Relaxed surfaces of MnAlCu2 (Fm-3m)

Miller indices refer to the conventional cell with roughly a = 5.9 Å. A slab's termination, or an adsorbate's site, needn't be the most stable one. Unless it was free, the lattice is the bulk crystal's, which may come from another functional.

A (100) slab (3 Al, 6 Cu and 3 Mn atoms, net moment 11.1 μB), relaxed in RPBE with the first 6 atoms held:
12
Lattice="4.242 0 0 0 4.242 0 0 0 21.7789" pbc="T T F"
Cu 2.121 0 5.907
Cu 0 2.121 5.907
Mn 0 0 7.374
Al 2.121 2.121 7.353
Cu 2.121 0 8.89
Cu 0 2.121 8.89
Mn 2.121 2.121 10.341
Al 0 0 10.373
Cu 2.121 0 11.89
Cu 0 2.121 11.89
Al 2.121 2.121 13.323
Mn 0 0 13.439

A (100) slab with Cl added as an adsorbate (6 Al, 1 Cl, 12 Cu and 6 Mn atoms, net moment 22.8 μB), relaxed in RPBE with the first 12 atoms held:
25
Lattice="4.242 4.242 0 -4.242 4.242 0 0 0 21.7789" pbc="T T F"
Cu 0 2.121 5.907
Cu -2.121 4.242 5.907
Cu 2.121 4.242 5.907
Cu 0 6.363 5.907
Mn 0 0 7.374
Al -2.121 2.121 7.353
Al 2.121 2.121 7.353
Mn 0 4.242 7.374
Cu 0 2.121 8.89
Cu -2.121 4.242 8.89
Cu 2.121 4.242 8.89
Cu 0 6.363 8.89
Mn 2.141 2.141 10.343
Mn 2.11 6.352 10.335
Al 4.229 4.229 10.354
Al 0.017 4.259 10.387
Cu 0.025 2.085 11.836
Cu -2.157 4.267 11.836
Cu 2.182 4.248 11.963
Cu 0.006 6.424 11.963
Al 2.125 2.125 13.313
Al -2.087 2.155 13.281
Mn -0.028 4.214 13.329
Mn 0.065 0.065 13.55
Cl 1.383 1.383 15.369

A (100) slab with Cl added as an adsorbate (6 Al, 1 Cl, 12 Cu and 6 Mn atoms, net moment 22.8 μB), relaxed in RPBE with the first 12 atoms held:
25
Lattice="4.242 4.242 0 -4.242 4.242 0 0 0 21.7789" pbc="T T F"
Cu 0 2.121 5.907
Cu -2.121 4.242 5.907
Cu 2.121 4.242 5.907
Cu 0 6.363 5.907
Mn 0 0 7.374
Al -2.121 2.121 7.353
Al 2.121 2.121 7.353
Mn 0 4.242 7.374
Cu 0 2.121 8.89
Cu -2.121 4.242 8.89
Cu 2.121 4.242 8.89
Cu 0 6.363 8.89
Mn -2.121 2.121 10.331
Mn 2.121 2.123 10.348
Al 0.001 4.241 10.366
Al 4.241 4.241 10.366
Cu 0.011 2.118 11.895
Cu 2.121 4.235 11.9
Cu -2.121 4.257 11.89
Cu -0.011 6.36 11.895
Al -2.121 2.126 13.29
Al 2.121 2.123 13.331
Mn -4.238 4.24 13.391
Mn -0.004 4.24 13.391
Cl -2.121 6.322 15.544

A (100) slab with OH added as an adsorbate (6 Al, 12 Cu, 1 H, 6 Mn and 1 O atoms, net moment 22.9 μB), relaxed in RPBE with the first 12 atoms held:
26
Lattice="4.242 4.242 0 -4.242 4.242 0 0 0 21.7789" pbc="T T F"
Cu 0 2.121 5.907
Cu -2.121 4.242 5.907
Cu 2.121 4.242 5.907
Cu 0 6.363 5.907
Mn 0 0 7.374
Al -2.121 2.121 7.353
Al 2.121 2.121 7.353
Mn 0 4.242 7.374
Cu 0 2.121 8.89
Cu -2.121 4.242 8.89
Cu 2.121 4.242 8.89
Cu 0 6.363 8.89
Mn 2.1 6.342 10.346
Mn 2.142 2.148 10.356
Al 0.031 4.267 10.388
Al -0.017 8.465 10.355
Cu 0.016 2.084 11.818
Cu -2.144 4.264 11.801
Cu 2.208 4.251 11.999
Cu -0.008 6.435 11.994
Al 2.1 2.119 13.344
Al -2.079 2.177 13.307
Mn -0.022 4.206 13.301
Mn -4.138 4.335 13.563
O 1.321 1.371 14.864
H -2.322 5.088 15.424

A (100) slab with OH added as an adsorbate (6 Al, 12 Cu, 1 H, 6 Mn and 1 O atoms, net moment 22.9 μB), relaxed in RPBE with the first 12 atoms held:
26
Lattice="4.242 4.242 0 -4.242 4.242 0 0 0 21.7789" pbc="T T F"
Cu 0 2.121 5.907
Cu -2.121 4.242 5.907
Cu 2.121 4.242 5.907
Cu 0 6.363 5.907
Mn 0 0 7.374
Al -2.121 2.121 7.353
Al 2.121 2.121 7.353
Mn 0 4.242 7.374
Cu 0 2.121 8.89
Cu -2.121 4.242 8.89
Cu 2.121 4.242 8.89
Cu 0 6.363 8.89
Mn 2.121 6.353 10.335
Mn 2.121 2.139 10.355
Al 0.013 4.24 10.368
Al 4.229 4.24 10.368
Cu -2.121 4.271 11.842
Cu 0.01 2.115 11.894
Cu -0.01 6.357 11.894
Cu 2.121 4.248 11.952
Al -2.121 2.153 13.302
Al 2.121 2.131 13.354
Mn -4.199 4.238 13.39
Mn -0.043 4.238 13.39
O -2.121 5.805 15.049
H 2.121 2.199 15.78
